Relaxed point defects in Ba2YSbO6 (Fm-3m)

Each is one defect in a periodic cell, named by the atoms that it adds and removes. Nearby atoms may have rearranged, and its site needn't be the most stable one. Unless it was free, the lattice is the bulk crystal's, which may come from another functional.

O in place of one Ba atom (Ba11O37Sb6Y6, charge -1, atomic moments summing to 0.9 μB), loosely relaxed in r2SCAN:
60
Lattice="8.4341 4.217 -4.217 4.217 -8.4341 -4.217 -4.217 -4.217 -8.4341" pbc="T T T"
Ba 6.254 -6.269 -14.778
O 6.465 -8.448 -12.815
O 1.963 -8.367 -12.672
O 4.223 -6.214 -12.69
Sb 4.228 -4.209 -12.654
Y 4.156 -8.505 -12.591
O 6.227 -4.228 -12.571
O 4.229 -2.2 -12.575
O 8.354 -6.491 -12.4
O 0.844 -11.407 -10.791
O -0.168 -8.483 -10.695
O 4.149 -4.264 -10.665
Ba 6.416 -2.173 -10.601
Ba 2.076 -2.139 -10.551
Ba 2.111 -6.379 -10.534
Ba 6.308 -6.293 -10.504
O 4.39 -8.317 -10.413
O 0.147 -4.195 -10.427
O 8.539 -4.16 -10.421
O 4.467 0.085 -10.371
O -1.96 -4.324 -8.651
O 4.217 -1.949 -8.607
Y 0.081 -8.52 -8.517
O 0.032 -6.255 -8.517
O 8.47 -6.197 -8.478
O 6.46 -4.2 -8.507
O 0.073 -2.258 -8.471
O 2.256 -8.357 -8.448
Sb 4.228 -8.421 -8.44
O 4.246 -6.415 -8.369
Sb 0.002 -4.243 -8.442
O 2.008 -4.237 -8.363
Y 4.215 -4.201 -8.432
Sb 8.462 -4.204 -8.425
O 8.435 -2.208 -8.387
O 10.472 -4.199 -8.301
Sb 4.198 -0.008 -8.246
O 6.159 -0.045 -8.17
O -0.047 -4.363 -6.468
O 4.14 -8.463 -6.441
Ba 2.082 -6.303 -6.362
O 8.37 -4.252 -6.433
Ba 6.334 -6.295 -6.304
Ba 2.019 -2.151 -6.296
Ba 6.36 -2.129 -6.288
O 4.02 -0.176 -6.338
Ba 6.368 2.147 -6.32
O 4.26 -4.058 -6.236
O 8.524 0.049 -6.212
O 4.09 -6.164 -4.481
Y 4.299 -8.367 -4.307
O 2.178 -4.176 -4.324
Y -0.085 -4.147 -4.276
O 6.452 0.009 -4.31
Sb 4.19 -4.208 -4.235
O 0.082 -1.962 -4.186
Y 4.211 -0.007 -4.167
O 4.192 -2.216 -4.123
O 2.002 0.047 -4.076
Ba 2.121 -2.15 -2.126

O in place of one Ba atom (Ba11O37Sb6Y6, charge -3, atomic moments summing to 0.9 μB), loosely relaxed in r2SCAN:
60
Lattice="8.4341 4.217 -4.217 4.217 -8.4341 -4.217 -4.217 -4.217 -8.4341" pbc="T T T"
Ba 6.25 -6.352 -14.717
O 1.924 -8.354 -12.684
Sb 4.202 -4.233 -12.654
O 4.196 -2.223 -12.667
Y 0.035 -12.579 -12.574
O 6.376 -8.547 -12.612
O 8.249 -6.461 -12.557
O 4.217 -6.226 -12.631
O 6.193 -4.199 -12.588
Y 4.103 -8.679 -12.528
O -0.145 -8.368 -10.663
O 4.14 -4.214 -10.652
Ba 2.169 -2.086 -10.589
Ba 6.348 -2.1 -10.555
Ba 2.057 -6.376 -10.519
Ba 6.275 -6.339 -10.548
O 0.06 -4.488 -10.427
O 8.429 -4.22 -10.397
O 4.126 -0.078 -10.377
O 4.278 -8.2 -10.346
O -0.052 -2.245 -9.33
Y 0.02 -8.466 -8.47
O 0.027 -6.248 -8.458
O -2.009 -4.295 -8.525
Sb 4.183 -8.41 -8.395
O 8.44 -6.188 -8.38
Y 4.161 -4.19 -8.421
O 6.404 -4.236 -8.445
Sb 8.409 -4.194 -8.394
O 10.414 -4.203 -8.397
Sb -0.047 -4.144 -8.388
O 1.946 -4.078 -8.364
O 8.383 -2.204 -8.41
O 4.238 -1.993 -8.378
Sb 4.174 0.002 -8.396
O 2.208 -8.408 -8.332
O 4.128 -6.396 -8.334
O 6.152 -0.002 -8.283
O -0.199 -2.307 -7.304
O 4.188 -8.409 -6.386
Ba 6.163 -6.293 -6.353
O -0.024 -4.63 -6.416
O 8.386 -4.069 -6.418
O 4.12 0.011 -6.389
Ba 2.037 -6.327 -6.31
Ba 6.347 -2.118 -6.282
Ba 6.324 2.13 -6.333
O 4.189 -4.185 -6.207
Ba 2.182 -2.075 -6.231
O 8.454 -0.019 -6.213
O 4.087 -6.184 -4.28
O 2.164 -4.177 -4.259
Y -0.086 -4.143 -4.292
O 6.427 0.002 -4.267
Sb 4.165 -4.214 -4.198
O 4.173 -2.21 -4.238
O 0.078 -1.947 -4.108
Y 4.201 0.016 -4.146
O 1.975 0.091 -4.129
Ba 2.114 -2.093 -2.066

O in place of one Ba atom (Ba11O37Sb6Y6, charge -5, atomic moments summing to 1 μB), loosely relaxed in r2SCAN:
60
Lattice="8.4341 4.217 -4.217 4.217 -8.4341 -4.217 -4.217 -4.217 -8.4341" pbc="T T T"
Y 8.419 -8.363 -16.794
Ba 6.215 -6.365 -14.729
Sb 4.206 -4.256 -12.669
Y 8.468 -4.326 -12.706
O 4.165 -2.243 -12.705
O 6.382 -8.665 -12.648
O 1.915 -8.335 -12.632
O 8.143 -6.52 -12.606
O 4.254 -6.243 -12.628
Y 4.085 -8.762 -12.476
O 6.187 -4.208 -12.548
O -0.195 -8.413 -10.684
O 4.089 -4.227 -10.669
Ba 6.27 -6.343 -10.561
O 0.159 -4.526 -10.554
Ba 2.127 -2.137 -10.578
Ba 6.399 -2.104 -10.637
Ba 1.999 -6.365 -10.462
O 8.473 -4.277 -10.405
O 4.15 -0.119 -10.386
O 4.324 -8.136 -10.317
O -0.119 -2.138 -9.486
O 0.052 -6.455 -8.452
O -2.119 -4.256 -8.547
O 6.414 -4.331 -8.505
O 2.221 -8.531 -8.376
Sb 4.185 -8.41 -8.385
O 8.512 -6.189 -8.406
Y 4.181 -4.185 -8.431
Sb 8.401 -4.198 -8.4
O 10.392 -4.157 -8.364
O 8.309 -2.211 -8.441
O 4.4 -1.998 -8.379
Sb 4.181 -0.029 -8.412
O 4.032 -6.391 -8.318
O 2.064 -3.888 -8.289
Sb -0.083 -3.826 -8.268
O 6.155 0.113 -8.238
O -0.173 -2.205 -7.043
O 4.119 -8.374 -6.381
Ba 1.969 -6.311 -6.376
Ba 6.116 -6.303 -6.352
O 8.346 -3.989 -6.432
O 4.083 0.01 -6.416
O -0.065 -4.699 -6.327
Ba 6.363 -2.123 -6.28
Ba 6.351 2.133 -6.316
O 4.263 -4.183 -6.213
Ba 2.205 -2.067 -6.216
O 8.512 -0.074 -6.222
O 6.439 -0.034 -4.366
O 4.092 -6.188 -4.289
O 2.166 -4.219 -4.323
Y -0.083 -4.091 -4.3
Sb 4.159 -4.223 -4.211
O 4.145 -2.226 -4.249
Y 4.206 0.026 -4.168
O 1.974 0.172 -4.089
O 0.174 -1.927 -3.996
Ba 2.224 -2.031 -1.988

O in place of one Y atom (Ba12O37Sb6Y5, charge +1), loosely relaxed in r2SCAN:
60
Lattice="8.4341 4.217 -4.217 4.217 -8.4341 -4.217 -4.217 -4.217 -8.4341" pbc="T T T"
Ba 6.507 -6.486 -14.926
O 4.239 -1.724 -12.792
Y 4.22 -8.495 -12.705
O 2.009 -8.39 -12.68
Sb 4.233 -4.38 -12.674
O 6.162 -4.048 -12.652
O 6.43 -8.46 -12.599
O 8.386 -6.429 -12.6
O 4.253 -6.276 -12.638
Ba 1.906 -10.76 -10.746
O 4.216 -4.089 -10.734
O 0.061 -8.413 -10.643
Ba 6.368 -6.338 -10.556
Ba 2.166 -1.987 -10.589
Ba 6.288 -1.963 -10.602
O 4.198 -8.405 -10.49
Ba 2.061 -6.338 -10.542
O 0.09 -4.228 -10.436
O 8.364 -4.218 -10.442
O 4.215 -0.038 -10.331
Sb 4.195 -8.457 -8.593
O 8.399 -6.217 -8.476
O -1.866 -4.274 -8.459
Sb 8.345 -4.229 -8.461
Y 0.007 -8.43 -8.43
O 0.109 -6.232 -8.441
O 6.393 -4.252 -8.447
Sb 0.076 -4.234 -8.43
O 2.042 -4.216 -8.44
Y 4.217 -4.216 -8.429
O 10.318 -4.155 -8.408
O 0.046 -2.24 -8.435
O 8.373 -2.217 -8.424
O 4.243 -2.008 -8.366
Sb 4.21 -0.007 -8.391
O 6.216 0.037 -8.353
O 2.271 -8.452 -8.258
O 4.2 -6.516 -8.305
O 8.4 -4.237 -6.471
O 0.07 -4.214 -6.416
Ba 2.131 -2.154 -6.357
Ba 6.302 -2.136 -6.365
O 4.183 0.008 -6.399
Ba 6.259 2.095 -6.345
Ba 6.26 -6.407 -6.191
Ba 2.151 -6.35 -6.211
O 4.204 -4.132 -6.223
O 8.439 0.096 -6.164
O 4.298 -8.607 -5.957
O 8.209 3.787 -4.662
O 4.207 -6.119 -4.273
Y 0.006 -4.201 -4.209
Sb 4.226 -4.18 -4.221
O 2.223 -4.148 -4.177
O 4.254 -2.189 -4.194
Y 4.217 0.026 -4.182
O 6.502 0.107 -4.238
O -0.003 -1.951 -4.138
O 1.924 -0.012 -4.079
Ba 2.193 -2.119 -2.1

O in place of one Y atom (Ba12O37Sb6Y5, charge -1), loosely relaxed in r2SCAN:
60
Lattice="8.4341 4.217 -4.217 4.217 -8.4341 -4.217 -4.217 -4.217 -8.4341" pbc="T T T"
Ba 6.405 -6.485 -14.83
Y 4.214 -8.463 -12.665
O 4.189 -6.251 -12.682
Sb 4.216 -4.27 -12.66
O 6.425 -8.426 -12.604
O 6.202 -4.311 -12.576
Y 8.381 -4.21 -12.649
O 4.228 -2.332 -12.628
O 1.987 -8.419 -12.528
O 8.453 -6.425 -12.494
O 0.819 -11.83 -12.346
O -0.076 -8.682 -10.694
Ba 2.302 -1.9 -10.732
Ba 6.325 -6.33 -10.558
O 4.118 -4.302 -10.643
Ba 6.168 -2.026 -10.613
O 4.264 -8.4 -10.452
Ba 2.13 -6.314 -10.536
O 8.446 -4.143 -10.458
Ba 2.098 -10.551 -10.389
O 0.023 -4.132 -10.379
O 4.243 0.012 -10.246
O -2.184 -3.984 -8.797
O 2.18 -8.389 -8.586
Sb 4.207 -8.445 -8.485
O 4.226 -6.441 -8.451
O 8.402 -6.212 -8.503
O -0.244 -6.141 -8.524
O 6.405 -4.229 -8.526
Sb 8.389 -4.202 -8.462
Sb 0.051 -4.185 -8.415
Y 4.196 -4.223 -8.432
O 10.324 -4.18 -8.385
O 8.333 -2.219 -8.401
O 4.2 -2.019 -8.364
Y 8.442 -0.049 -8.433
O 1.983 -4.335 -8.268
O 0.044 -2.235 -8.336
Sb 4.228 0.007 -8.329
O 6.23 0.003 -8.264
O 4.104 -8.537 -6.575
Ba 6.343 -6.312 -6.478
O -0.261 -4.262 -6.478
O 8.311 -4.264 -6.445
O 4.146 -0.088 -6.366
Ba 2.118 -2.075 -6.316
Ba 6.355 -2.089 -6.34
Ba 2.238 -6.564 -6.239
O 4.333 -4.222 -6.164
O 8.517 -0.03 -6.23
Ba 6.424 2.215 -6.187
O 4.44 -6.41 -4.574
O 2.293 -4.45 -4.332
O 0.032 -2.036 -4.349
O 6.423 -0.067 -4.274
Sb 4.248 -4.182 -4.196
O 1.997 -0.007 -4.21
Y 4.219 0.009 -4.181
O 4.143 -2.24 -4.099
Ba 1.867 -1.974 -2.007

O in place of one Y atom (Ba12O37Sb6Y5, charge -3), loosely relaxed in r2SCAN:
60
Lattice="8.4341 4.217 -4.217 4.217 -8.4341 -4.217 -4.217 -4.217 -8.4341" pbc="T T T"
Ba 6.489 -6.451 -14.888
Y 4.207 -8.458 -12.67
Sb 4.239 -4.298 -12.665
O 4.482 -2.347 -12.679
O 1.996 -8.378 -12.632
O 6.435 -8.42 -12.584
O 8.434 -6.418 -12.578
O 4.194 -6.256 -12.63
O 6.226 -4.323 -12.648
Ba 1.951 -10.699 -10.684
O 4.209 -4.25 -10.663
Ba 6.204 -1.929 -10.666
O -0.005 -8.377 -10.646
Ba 2.186 -1.987 -10.553
O 4.221 -8.422 -10.464
Ba 2.102 -6.335 -10.528
Ba 6.333 -6.313 -10.54
O 0.046 -4.21 -10.432
O 8.392 -4.206 -10.432
O 4.241 0.031 -10.302
O 2.217 -8.424 -8.49
Sb 4.219 -8.436 -8.497
O 4.21 -6.428 -8.509
O 0.037 -6.215 -8.451
O 8.428 -6.187 -8.453
Y -0.005 -8.419 -8.429
O -1.897 -4.204 -8.435
Sb 0.043 -4.222 -8.425
O 2.014 -4.216 -8.433
Y 4.212 -4.218 -8.436
O 6.393 -4.231 -8.444
Sb 8.354 -4.2 -8.434
O 10.299 -4.011 -8.404
O 0.041 -2.22 -8.407
O 8.318 -2.205 -8.42
O 4.218 -1.993 -8.372
Sb 4.23 0.017 -8.378
O 6.23 0.001 -8.37
O 4.256 -8.41 -6.573
O 0.04 -4.223 -6.429
O 8.36 -4.217 -6.433
O 4.228 0.001 -6.408
Ba 2.11 -2.113 -6.31
Ba 6.331 -2.109 -6.337
Ba 6.416 2.201 -6.348
Ba 2.266 -6.485 -6.178
Ba 6.156 -6.49 -6.154
O 4.22 -4.172 -6.214
O 8.441 -0.068 -6.219
O 0.017 -2.001 -4.282
O 2.02 0.006 -4.302
O 4.228 -6.107 -4.209
Y 0.011 -4.224 -4.22
O 2.218 -4.169 -4.226
Sb 4.21 -4.167 -4.207
O 4.229 -2.186 -4.224
Y 4.24 0.045 -4.199
O 6.467 -0.01 -4.231
O 7.389 3.052 -4.227
Ba 1.994 -1.952 -2.003

O in place of one Y atom (Ba12O37Sb6Y5, charge -2, atomic moments summing to 0.9 μB), loosely relaxed in r2SCAN:
60
Lattice="8.4341 4.217 -4.217 4.217 -8.4341 -4.217 -4.217 -4.217 -8.4341" pbc="T T T"
Ba 6.487 -6.489 -14.913
O 4.037 -6.253 -12.775
Y 4.184 -8.482 -12.669
Sb 4.208 -4.334 -12.667
Y 8.397 -4.199 -12.663
O 1.983 -8.48 -12.571
O 6.409 -8.34 -12.649
O 8.48 -6.424 -12.585
O 6.167 -4.367 -12.587
O 4.573 -2.277 -12.329
Ba 1.948 -10.708 -10.699
O 4.129 -4.314 -10.691
O -0.084 -8.388 -10.643
Ba 2.165 -1.964 -10.61
O 4.261 -8.357 -10.465
Ba 2.077 -6.359 -10.506
Ba 6.323 -6.339 -10.534
Ba 6.395 -1.953 -10.482
O 0.124 -4.19 -10.436
O 8.411 -4.141 -10.432
O 4.245 0.001 -10.322
Sb 4.196 -8.444 -8.499
O 2.188 -8.346 -8.527
O 4.305 -6.437 -8.461
O -0.052 -6.222 -8.472
O 8.252 -6.203 -8.502
O -1.876 -4.143 -8.481
O 6.389 -4.085 -8.514
O 2.018 -4.34 -8.366
O 10.276 -4.256 -8.364
Sb 0.052 -4.225 -8.421
Y 4.197 -4.228 -8.435
Sb 8.352 -4.212 -8.422
O 0.166 -2.228 -8.393
O 4.112 -2.001 -8.401
Sb 4.201 0.005 -8.399
O 8.437 -2.189 -8.331
O 6.214 -0.065 -8.32
O 4.175 -8.45 -6.57
O 0.006 -4.262 -6.409
O 8.279 -4.289 -6.429
O 4.163 -0.02 -6.421
Ba 6.288 2.214 -6.378
Ba 2.093 -2.107 -6.319
Ba 6.287 -2.139 -6.346
Ba 2.233 -6.489 -6.174
Ba 6.152 -6.471 -6.166
O 4.267 -4.131 -6.211
O 8.49 0.206 -6.162
O 8.109 2.927 -4.54
O 2.213 -4.049 -4.252
O -0.117 -1.991 -4.344
O 6.482 0.226 -4.286
O 4.129 -6.104 -4.233
Y 0.023 -4.177 -4.19
Sb 4.202 -4.17 -4.202
O 4.328 -2.179 -4.192
O 2.003 -0.107 -4.226
Y 4.223 0.049 -4.2
Ba 2.05 -1.951 -2.037

O in place of one Y atom (Ba12O37Sb6Y5, charge -4, atomic moments summing to 0.9 μB), loosely relaxed in r2SCAN:
60
Lattice="8.4341 4.217 -4.217 4.217 -8.4341 -4.217 -4.217 -4.217 -8.4341" pbc="T T T"
Ba 6.55 -6.416 -14.834
Y 4.22 -8.465 -12.681
Sb 4.306 -4.353 -12.672
O 4.797 -2.524 -12.723
O 1.993 -8.403 -12.593
O 6.448 -8.389 -12.606
O 4.048 -6.296 -12.569
O 6.267 -4.705 -12.64
Y 8.411 -4.212 -12.626
O 8.503 -6.417 -12.548
Ba 1.983 -10.664 -10.674
O 4.2 -4.262 -10.661
Ba 2.256 -1.916 -10.67
Ba 6.186 -1.874 -10.675
O -0.03 -8.378 -10.64
O 4.243 -8.479 -10.466
Ba 2.107 -6.336 -10.532
Ba 6.35 -6.333 -10.517
O 0.07 -4.213 -10.433
O 8.351 -4.2 -10.434
O 4.28 0.066 -10.287
O 4.167 -6.433 -8.558
O 2.217 -8.439 -8.509
Sb 4.227 -8.436 -8.507
O -0.022 -6.216 -8.454
O 8.507 -6.152 -8.453
Y 4.197 -4.209 -8.457
O -1.891 -4.148 -8.454
O 7.93 -2.185 -8.482
O 6.346 -4.428 -8.424
O 2.006 -4.267 -8.389
Sb 0.043 -4.214 -8.423
Sb 8.282 -4.146 -8.433
O 10.12 -3.676 -8.354
O 0.078 -2.219 -8.399
O 4.238 -1.981 -8.383
Sb 4.248 0.035 -8.362
Y 8.43 -0.038 -8.425
O 6.232 0.065 -8.327
O 4.274 -8.359 -6.593
O 0.015 -4.209 -6.423
O 8.261 -4.207 -6.422
O 4.196 -0.028 -6.393
Ba 2.107 -2.113 -6.312
Ba 6.316 -2.087 -6.303
Ba 6.445 2.207 -6.316
Ba 2.293 -6.494 -6.182
Ba 6.182 -6.437 -6.169
O 4.23 -4.154 -6.213
O 8.484 -0.203 -6.234
O 2.215 -4.195 -4.256
O 0.054 -2.007 -4.252
O 2.038 0.032 -4.292
O 6.505 0.042 -4.268
O 7.385 3.126 -4.283
O 4.244 -6.102 -4.218
Sb 4.211 -4.166 -4.203
O 4.224 -2.179 -4.206
Y 4.279 0.079 -4.193
Ba 2.01 -1.908 -2.036

O in place of one Sb atom (Ba12O37Sb5Y6, charge -1, atomic moments summing to 1.9 μB), loosely relaxed in r2SCAN:
60
Lattice="8.4341 4.217 -4.217 4.217 -8.4341 -4.217 -4.217 -4.217 -8.4341" pbc="T T T"
Ba 6.32 -6.328 -14.756
Y 4.185 -8.468 -12.757
O 1.977 -8.449 -12.68
O 6.435 -8.441 -12.693
O 4.232 -6.201 -12.717
Sb 4.227 -4.215 -12.654
O 6.214 -4.181 -12.657
O 8.414 -6.435 -12.636
Y 8.348 -4.247 -12.641
O 4.204 -2.23 -12.588
Y 4.214 -0.013 -12.578
Ba 2.105 -10.541 -10.652
O 4.211 -4.224 -10.676
O 0.041 -8.455 -10.637
O 4.2 -8.482 -10.638
Ba 2.098 -2.129 -10.513
Ba 6.326 -2.121 -10.533
Ba 2.259 -6.404 -10.442
O 0.02 -4.256 -10.408
O 8.523 -4.19 -10.443
O 4.247 0.041 -10.4
Ba 6.113 -6.508 -10.344
O 3.677 -8.976 -8.464
O 6.464 -4.174 -8.486
Sb 8.443 -4.218 -8.463
O -0.041 -2.244 -8.482
O 4.228 -1.944 -8.451
O 2.267 -8.729 -8.447
O 4.16 -6.254 -8.411
O 0.106 -6.235 -8.392
O 8.446 -6.206 -8.44
O -1.975 -4.292 -8.397
Sb 0.017 -4.229 -8.429
Y 4.203 -4.172 -8.422
O 10.431 -4.22 -8.396
O 1.985 -4.141 -8.424
O 8.45 -2.211 -8.443
Y 8.423 -0.07 -8.445
Sb 4.213 0.025 -8.412
O 6.214 -0.003 -8.401
Ba 6.146 -6.467 -6.499
O 8.429 -4.183 -6.491
Ba 2.282 -6.398 -6.44
O -0.001 -4.171 -6.428
O 4.206 -0.004 -6.43
O 4.241 -8.499 -6.253
Ba 6.293 -2.122 -6.314
Ba 2.051 -2.001 -6.289
Ba 6.301 2.091 -6.255
O 4.188 -4.169 -6.185
O 8.452 0.067 -6.222
O 4.166 -6.193 -4.207
Sb 4.209 -4.196 -4.205
O 2.203 -4.122 -4.17
O 4.267 -2.226 -4.19
O -0.305 -1.947 -4.243
O 2.137 -0.091 -4.191
Y 4.267 -0.024 -4.185
O 6.464 -0.002 -4.245
Ba 2.06 -1.992 -2.16

O in place of one Sb atom (Ba12O37Sb5Y6, charge -3), loosely relaxed in r2SCAN:
60
Lattice="8.4341 4.217 -4.217 4.217 -8.4341 -4.217 -4.217 -4.217 -8.4341" pbc="T T T"
Ba 6.316 -6.31 -14.74
O 1.955 -8.527 -12.88
Y 4.183 -8.466 -12.757
O 8.418 -6.449 -12.808
O 6.207 -4.178 -12.844
O 4.226 -2.213 -12.754
Sb 4.239 -4.198 -12.666
Y 8.342 -4.249 -12.662
O 4.209 -6.184 -12.626
Y 4.233 0.016 -12.557
O 6.432 -8.425 -12.534
O 4.047 -8.526 -10.705
O 0.191 -8.314 -10.651
O 4.37 -4.068 -10.682
Ba 2.174 -10.461 -10.633
O 8.33 -4.324 -10.453
Ba 2.096 -2.118 -10.53
Ba 6.348 -2.133 -10.546
Ba 2.292 -6.475 -10.426
O -0.143 -4.367 -10.395
O 4.061 -0.154 -10.365
Ba 6.031 -6.637 -10.283
O 10.433 -4.261 -8.584
O 1.991 -4.145 -8.62
O -0.033 -2.261 -8.612
O 8.482 -2.22 -8.592
O 6.21 -0.07 -8.569
O 4.13 -6.217 -8.506
Sb 8.446 -4.22 -8.482
Y 8.434 -0.071 -8.471
O 2.158 -8.748 -8.423
Sb 0.033 -4.244 -8.425
Y 4.194 -4.147 -8.411
Sb 4.209 0.018 -8.41
O 0.137 -6.245 -8.281
O 8.446 -6.206 -8.339
O 6.462 -4.139 -8.336
O 4.201 -1.944 -8.263
O -1.941 -4.308 -8.188
O 3.535 -9.132 -8.024
Ba 2.375 -6.501 -6.468
Ba 6.22 -6.419 -6.493
O 8.601 -4.058 -6.531
O 0.176 -4.071 -6.442
O 4.397 0.137 -6.439
Ba 6.302 -2.124 -6.321
Ba 6.296 2.084 -6.258
O 4.022 -4.313 -6.178
Ba 1.98 -1.933 -6.229
O 8.296 -0.074 -6.238
O 4.488 -8.174 -6.132
O 4.356 -2.232 -4.344
O -0.31 -2.059 -4.277
O 2.213 -0.135 -4.324
Sb 4.199 -4.188 -4.205
Y 4.277 -0.038 -4.178
O 6.497 0.054 -4.097
O 4.083 -6.163 -4.003
O 2.204 -4.046 -4.023
Ba 1.927 -1.849 -2.239

O in place of one Sb atom (Ba12O37Sb5Y6, charge -5), loosely relaxed in r2SCAN:
60
Lattice="8.4341 4.217 -4.217 4.217 -8.4341 -4.217 -4.217 -4.217 -8.4341" pbc="T T T"
Y 8.44 -8.397 -16.805
Ba 6.323 -6.299 -14.77
O 1.96 -8.425 -12.882
O 6.146 -4.211 -12.91
Y 4.182 -8.421 -12.739
O 8.566 -6.434 -12.675
O 4.169 -6.178 -12.745
Sb 4.209 -4.192 -12.648
Y 8.352 -4.219 -12.642
O 6.442 -8.27 -12.478
O 4.248 -2.201 -12.528
Ba 2.131 -10.374 -10.662
O 4.062 -8.477 -10.682
O 0.175 -8.443 -10.674
O 4.442 -4.199 -10.659
Ba 6.332 -2.116 -10.564
Ba 2.082 -2.104 -10.536
O -0.194 -4.179 -10.401
O 8.146 -4.23 -10.399
O 3.975 0.049 -10.384
Ba 2.329 -6.583 -10.252
Ba 6.102 -6.51 -10.334
O 1.968 -4.265 -8.649
O 10.411 -4.159 -8.604
O 6.157 -0.299 -8.639
O 0.091 -2.213 -8.484
O 4.008 -1.927 -8.457
O -0.161 -6.171 -8.41
O 4.235 -6.181 -8.405
O 8.474 -6.164 -8.401
Sb 0.002 -4.195 -8.428
Sb 8.415 -4.195 -8.441
Y 4.186 -4.12 -8.413
O 8.444 -2.224 -8.433
Sb 4.218 0.036 -8.423
O 1.931 -8.214 -8.192
O -1.978 -4.119 -8.186
O 6.435 -4.105 -8.21
Ba 6.081 -6.577 -6.581
Ba 2.274 -6.414 -6.463
O 0.209 -4.192 -6.458
O 8.673 -4.158 -6.493
O 4.455 0 -6.453
Ba 6.398 2.385 -6.374
Ba 6.309 -2.07 -6.319
Ba 2.018 -1.849 -6.267
O 4.373 -8.526 -6.194
O 4.004 -4.107 -6.199
O 8.191 0.063 -6.207
O 2.274 0.106 -4.382
O 4.223 -6.179 -4.251
O -0.839 -2.235 -4.323
Y -0.003 -4.238 -4.242
Sb 4.198 -4.188 -4.229
O 4.225 -2.213 -4.205
O 0.607 -2.136 -4.175
Y 4.31 0.006 -4.194
O 2.249 -4.309 -3.979
O 6.496 0.063 -3.972
Ba 2.068 -1.944 -2.13

O in place of one Sb atom (Ba12O37Sb5Y6, charge -2, atomic moments summing to 1 μB), loosely relaxed in r2SCAN:
60
Lattice="8.4341 4.217 -4.217 4.217 -8.4341 -4.217 -4.217 -4.217 -8.4341" pbc="T T T"
Ba 6.322 -6.326 -14.746
O 1.961 -8.541 -12.859
Y 4.176 -8.476 -12.758
O 8.48 -6.432 -12.757
O 6.22 -4.221 -12.81
Sb 4.242 -4.214 -12.651
Y 8.346 -4.248 -12.657
O 4.267 -2.231 -12.653
O 4.186 -6.2 -12.644
Y 4.21 -0.009 -12.569
O 6.436 -8.386 -12.542
O 4.029 -8.531 -10.668
O 4.363 -4.149 -10.667
Ba 2.129 -10.505 -10.638
O 0.183 -8.376 -10.649
Ba 2.102 -2.117 -10.52
Ba 6.329 -2.13 -10.537
Ba 2.252 -6.405 -10.447
O -0.113 -4.348 -10.399
O 8.398 -4.287 -10.445
O 4.093 -0.075 -10.374
Ba 6.064 -6.602 -10.299
O 1.987 -4.179 -8.581
O 0.005 -2.252 -8.578
O 8.497 -2.208 -8.553
O 6.223 -0.055 -8.552
O 4.155 -6.245 -8.457
O 10.419 -4.275 -8.494
Sb 8.436 -4.218 -8.462
Y 8.433 -0.07 -8.46
O 3.688 -8.954 -8.426
O 2.268 -8.69 -8.353
Sb 0.023 -4.232 -8.428
Y 4.196 -4.158 -8.414
O 6.458 -4.126 -8.361
Sb 4.221 0.03 -8.405
O 0.09 -6.238 -8.297
O 8.404 -6.202 -8.343
O -1.967 -4.257 -8.271
O 4.18 -1.938 -8.325
Ba 6.132 -6.517 -6.526
O 8.554 -4.064 -6.502
Ba 2.306 -6.459 -6.448
O 0.125 -4.072 -6.435
O 4.381 0.102 -6.433
Ba 6.304 -2.119 -6.319
Ba 2.045 -1.967 -6.257
O 4.275 -8.421 -6.213
O 4.034 -4.254 -6.185
O 8.324 -0.016 -6.227
Ba 6.318 2.105 -6.219
O 4.368 -2.237 -4.292
O 2.19 -0.146 -4.306
Sb 4.209 -4.198 -4.211
O -0.321 -1.95 -4.18
Y 4.269 -0.031 -4.183
O 4.097 -6.189 -4.11
O 6.496 0.061 -4.098
O 2.208 -4.055 -4.045
Ba 1.979 -1.915 -2.215

O in place of one Sb atom (Ba12O37Sb5Y6, charge -4, atomic moments summing to 0.9 μB), loosely relaxed in r2SCAN:
60
Lattice="8.4341 4.217 -4.217 4.217 -8.4341 -4.217 -4.217 -4.217 -8.4341" pbc="T T T"
Y 8.431 -8.409 -16.814
Ba 6.321 -6.301 -14.765
O 1.948 -8.496 -12.888
O 6.148 -4.219 -12.88
O 4.139 -6.172 -12.758
Y 4.17 -8.431 -12.735
O 8.498 -6.427 -12.657
Sb 4.203 -4.191 -12.654
Y 8.348 -4.224 -12.635
O 6.44 -8.33 -12.526
O 4.265 -2.207 -12.53
O 4.065 -8.455 -10.687
O 0.138 -8.428 -10.676
O 4.398 -4.223 -10.67
Ba 2.121 -10.371 -10.638
Ba 2.083 -2.091 -10.536
Ba 6.318 -2.1 -10.536
O -0.153 -4.215 -10.394
O 8.188 -4.212 -10.4
O 4.029 0.054 -10.385
Ba 2.311 -6.56 -10.293
Ba 6.075 -6.56 -10.336
O 1.976 -4.228 -8.601
O 10.394 -4.227 -8.572
O 6.197 -0.147 -8.605
O 0.069 -2.214 -8.508
O 4.109 -1.922 -8.46
O -0.09 -6.173 -8.363
O 4.253 -6.196 -8.402
O 8.375 -6.183 -8.4
Sb 0.007 -4.189 -8.417
Sb 8.403 -4.198 -8.442
Y 4.196 -4.141 -8.422
O 8.471 -2.204 -8.45
Sb 4.22 0.049 -8.423
O 1.96 -8.346 -8.267
O -1.976 -4.143 -8.217
O 6.433 -4.072 -8.243
Ba 6.097 -6.555 -6.529
Ba 2.32 -6.503 -6.503
O 8.626 -4.15 -6.499
O 0.172 -4.129 -6.435
Ba 2.07 -1.922 -6.35
O 4.411 0.008 -6.447
Ba 6.311 -2.078 -6.313
Ba 6.327 2.304 -6.32
O 4.348 -8.505 -6.196
O 4 -4.12 -6.2
O 8.23 0.1 -6.225
O -0.746 -2.068 -4.265
O 2.228 -0.047 -4.347
O 4.146 -6.176 -4.22
Y 0.017 -4.256 -4.243
Sb 4.191 -4.187 -4.231
O 4.312 -2.219 -4.215
O 0.635 -1.983 -4.208
Y 4.29 -0.016 -4.181
O 2.222 -4.195 -4.003
O 6.475 0.104 -4.038
Ba 2.082 -1.945 -2.08
